Relaxed surfaces of BiTeIO3 (P21/c)

Miller indices refer to the conventional cell with roughly a = 9.6 Å, b = 7.2 Å, c = 8.1 Å, beta = 106.0°. A slab's termination, or an adsorbate's site, needn't be the most stable one. Unless it was free, the lattice is the bulk crystal's, which may come from another functional.

A (100) slab (8 Bi, 8 I, 24 O and 8 Te atoms), relaxed in r2SCAN+rVV10:
48
Lattice="7.1079 0 0 0 8.0423 0 0 0 29.8577" pbc="T T F"
I 5.992 1.395 7.261
I 4.67 5.416 7.261
Te 2.308 2.227 8.457
Te 1.246 6.248 8.457
O 2.722 0.397 8.64
O 0.832 4.418 8.64
O 3.586 2.99 9.595
O 7.075 7.011 9.595
Bi 6.218 3.319 9.661
Bi 4.444 7.34 9.661
O 1.063 2.135 9.916
O 2.491 6.156 9.916
O 6.065 1.369 11.145
O 4.597 5.39 11.145
Bi 0.885 0.153 11.388
Bi 2.669 4.174 11.388
O 3.527 0.501 11.461
O 0.027 4.523 11.461
O 4.4 3.099 12.373
O 6.262 7.12 12.373
Te 4.804 1.267 12.597
Te 5.857 5.288 12.597
I 1.166 2.105 13.79
I 2.388 6.126 13.79
I 4.719 3.162 16.068
I 5.942 7.183 16.068
Te 1.251 3.999 17.261
Te 2.303 8.02 17.261
O 0.846 2.167 17.484
O 2.708 6.188 17.484
O 3.581 0.744 18.397
O 7.081 4.765 18.397
Bi 6.223 1.093 18.47
Bi 4.439 5.114 18.47
O 2.511 3.898 18.713
O 1.043 7.919 18.713
O 4.617 3.131 19.941
O 6.045 7.152 19.941
Bi 2.664 1.948 20.196
Bi 0.89 5.969 20.196
O 0.032 2.277 20.263
O 3.521 6.298 20.263
O 4.386 0.849 21.218
O 6.276 4.87 21.218
Te 5.862 3.04 21.4
Te 4.8 7.061 21.4
I 2.438 3.872 22.597
I 1.116 7.893 22.597

A (100) slab (12 Bi, 12 I, 36 O and 12 Te atoms), relaxed in r2SCAN+rVV10 with the first 24 atoms held:
72
Lattice="7.1079 0 0 0 8.0423 0 0 0 38.7185" pbc="T T F"
I 4.727 3.163 16.091
I 5.935 7.184 16.091
Te 1.259 3.986 17.279
Te 2.295 8.007 17.279
O 0.844 2.16 17.512
O 2.71 6.181 17.512
O 3.569 0.744 18.41
O 7.093 4.765 18.41
Bi 6.225 1.081 18.508
Bi 4.437 5.102 18.508
O 2.51 3.888 18.736
O 1.044 7.909 18.736
O 4.598 3.134 19.982
O 6.064 7.155 19.982
Bi 2.671 1.92 20.21
Bi 0.883 5.941 20.21
O 0.015 2.257 20.308
O 3.539 6.278 20.308
O 4.398 0.841 21.207
O 6.263 4.862 21.207
Te 5.848 3.036 21.44
Te 4.813 7.057 21.44
I 2.381 3.859 22.628
I 1.173 7.88 22.628
I 5.992 1.395 7.261
I 4.67 5.416 7.261
Te 2.308 2.227 8.457
Te 1.246 6.248 8.457
O 2.722 0.397 8.64
O 0.832 4.418 8.64
O 3.586 2.99 9.595
O 7.075 7.011 9.595
Bi 6.218 3.319 9.661
Bi 4.444 7.34 9.661
O 1.063 2.135 9.916
O 2.491 6.156 9.916
O 6.065 1.369 11.145
O 4.597 5.39 11.145
Bi 0.885 0.153 11.388
Bi 2.669 4.174 11.388
O 3.527 0.501 11.461
O 0.027 4.523 11.461
O 4.4 3.099 12.373
O 6.262 7.12 12.373
Te 4.804 1.267 12.597
Te 5.857 5.288 12.597
I 1.166 2.105 13.79
I 2.388 6.126 13.79
I 4.719 0.896 24.929
I 5.942 4.917 24.929
Te 1.251 1.734 26.122
Te 2.303 5.755 26.122
O 2.708 3.923 26.345
O 0.846 7.944 26.345
O 7.081 2.499 27.258
Bi 4.439 2.848 27.331
O 3.581 6.521 27.258
Bi 6.223 6.869 27.331
O 2.511 1.632 27.573
O 1.043 5.653 27.573
O 4.617 0.866 28.802
O 6.045 4.887 28.802
O 0.032 0.011 29.124
Bi 0.89 3.703 29.057
O 3.521 4.032 29.124
Bi 2.664 7.725 29.057
O 6.276 2.604 30.079
O 4.386 6.625 30.079
Te 5.862 0.774 30.261
Te 4.8 4.795 30.261
I 2.438 1.606 31.458
I 1.116 5.627 31.458
